Relaxed structures from a DFT study of interstitial O in amorphous In-Ga-Zn oxide (In:Ga:Zn = 2:3:1)

They can include metastable forms and reference structures, such as a clean host or a free molecule. Learned potentials proposed many of the starting structures, and made any amorphous part.

A periodic cell (Ga36In24O103Zn12, charge -2), relaxed in HSE06:
175
Lattice="13.0351 0 0 0 13.0351 0 0 0 13.0351" pbc="T T T"
Ga 1.681 1.057 0.096
Ga 8.565 4.315 0.151
O 11.28 6.866 0.23
O 5.536 9.927 0.323
O 3.503 0.844 0.432
Ga 5.528 3.383 0.369
Ga 3.568 5.667 0.548
O 6.758 4.714 0.56
Ga 0.091 6.186 0.622
O 8.497 0.005 0.774
O 8.518 10.249 0.933
In 6.829 11.533 0.98
O 12.516 4.364 1.062
Ga 4.305 8.783 1.233
O 11.737 9.676 1.234
In 0.258 11.123 1.224
Ga 12.009 1.272 1.433
O 1.921 5.619 1.393
Zn 9.747 6.648 1.42
O 8.031 7.578 1.352
O 0.764 1.694 1.57
O 9.586 4.769 1.597
In 9.969 11.644 1.673
O 11.808 12.524 1.764
Zn 7.476 1.29 1.904
Ga 4.425 1.082 2.022
O 5.427 2.631 2.035
In 6.42 6.307 2.032
In 1.18 3.676 2.12
O 4.502 5.5 2.115
O 5.924 13.014 2.069
O 2.864 8.699 2.428
O 12.936 6.916 2.54
O 5.626 8.206 2.515
O 10.994 2.187 2.651
O 2.858 2.824 2.93
In 11.144 4.249 2.866
In 11.61 8.473 2.902
In 8.302 9.095 2.933
In 1.895 7.033 3.104
O 1.198 11.307 3.064
Zn 4.386 3.985 3.25
O 7.246 10.919 3.155
O 8.116 2.373 3.317
O 9.845 7.406 3.314
O 10.141 10.16 3.329
O 9.411 12.869 3.437
O 3.787 0.301 3.554
O 7.254 5.503 3.7
Ga 9.696 1.595 3.826
O 0.011 4.152 3.765
In 2.629 10.09 4.023
Zn 5.38 12.129 3.984
Ga 2.649 1.528 4.252
Zn 7.111 3.628 4.396
Zn 5.603 8.773 4.409
O 12.469 9.469 4.442
O 4.577 10.429 4.431
Ga 8.194 11.938 4.39
O 0.954 0.956 4.619
O 2.337 5.659 4.622
Ga 0.566 12.213 4.608
O 10.226 4.692 4.75
In 8.816 6.208 4.742
O 5.224 3.755 4.908
O 7.584 8.647 4.904
O 2.083 8.295 5.09
Ga 10.998 10.555 5.08
O 6.816 12.875 5.133
Ga 0.666 5.055 5.182
O 11.865 12.176 5.163
O 10.291 1.922 5.516
O 9.17 10.945 5.649
O 1.881 11.295 5.673
O 5.202 7.345 5.759
O 2.833 2.324 5.876
O 12.843 6.52 5.964
In 0.218 8.621 6.112
O 7.964 3.87 6.159
In 3.249 6.864 6.202
Zn 0.808 2.054 6.29
Ga 4.159 3.51 6.324
Ga 9.796 3.53 6.314
Ga 7.97 9.721 6.372
Zn 11.092 0.419 6.517
O 0.469 3.992 6.648
O 8.258 6.767 6.692
O 4.529 12.827 6.848
O 11.561 9.848 6.855
O 6.536 10.738 6.894
Ga 6.383 12.635 6.936
Ga 3.155 11.555 6.981
Ga 6.386 6.969 7.107
O 3.33 4.928 7.229
O 12.61 1.13 7.44
Ga 12.133 5.785 7.524
O 10.809 4.535 7.595
O 5.037 2.717 7.729
O 3.66 9.962 7.813
O 9.851 12.651 7.792
In 7.088 3.095 7.882
Ga 9.408 7.44 7.941
O 8.938 9.273 7.93
O 7.221 0.873 7.952
O 11.197 7.34 8.021
O 0.951 8.685 8.029
Zn 10.297 10.861 7.976
O 9.241 2.573 8.091
O 6.012 5.525 8.162
O 3.461 7.266 8.274
O 6.342 8.429 8.309
Ga 5.43 10.047 8.331
In 3.827 1.18 8.392
In 1.567 4.126 8.431
O 2.54 12.524 8.419
O 1.961 2.114 8.457
Ga 8.981 0.822 8.842
Ga 4.239 5.648 8.921
O 0.377 5.758 8.886
Ga 0.368 1.344 9.046
Ga 2.583 8.767 9.032
In 12.22 8.966 9.013
O 5.79 11.611 9.22
In 10.755 3.268 9.36
O 8.806 6.962 9.609
Zn 7.676 8.765 9.682
O 11.281 10.636 9.749
O 12.817 2.937 9.787
O 7.24 3.684 9.894
O 2.992 4.518 9.898
O 10.345 1.333 10.141
Ga 2.16 11.894 10.064
O 0.6 12.94 10.145
O 1.795 10.127 10.164
In 7.175 5.704 10.371
O 7.98 0.402 10.541
O 3.958 1.696 10.503
O 4.54 9.311 10.544
O 5.086 6.065 10.555
Ga 0.652 6.525 10.561
O 2.075 7.696 10.622
Ga 6.947 11.914 10.556
O 12.162 7.658 10.684
O 7.966 10.364 10.824
O 10.966 4.547 10.962
Zn 7.252 2.24 11.122
Zn 9.875 10.502 11.118
Ga 3.112 3.228 11.191
In 10.365 6.522 11.206
Ga 4.969 7.71 11.318
O 6.843 7.815 11.316
In 12.354 11.972 11.346
O 3.477 12.133 11.3
Ga 4.571 0.571 11.893
In 12.585 3.503 11.936
O 0.593 5.353 11.934
O 10.037 8.69 11.895
Ga 1.637 9.085 11.888
Ga 4.374 10.597 11.928
O 1.585 2.543 12.023
O 8.603 5.71 11.976
In 9.69 0.921 12.112
O 13.012 10.131 12.108
O 5.854 12.136 12.074
O 10.512 11.979 12.215
O 5.841 1.897 12.384
O 8.545 2.615 12.591
O 11.59 1.761 12.74
O 3.949 4.095 12.669
Ga 11.915 8.629 12.672
In 8.037 8.743 12.654
O 0.841 12.516 12.831
O 2.998 9.777 12.936
O 4.294 7.283 13.029
O 0.648 7.9 13.022
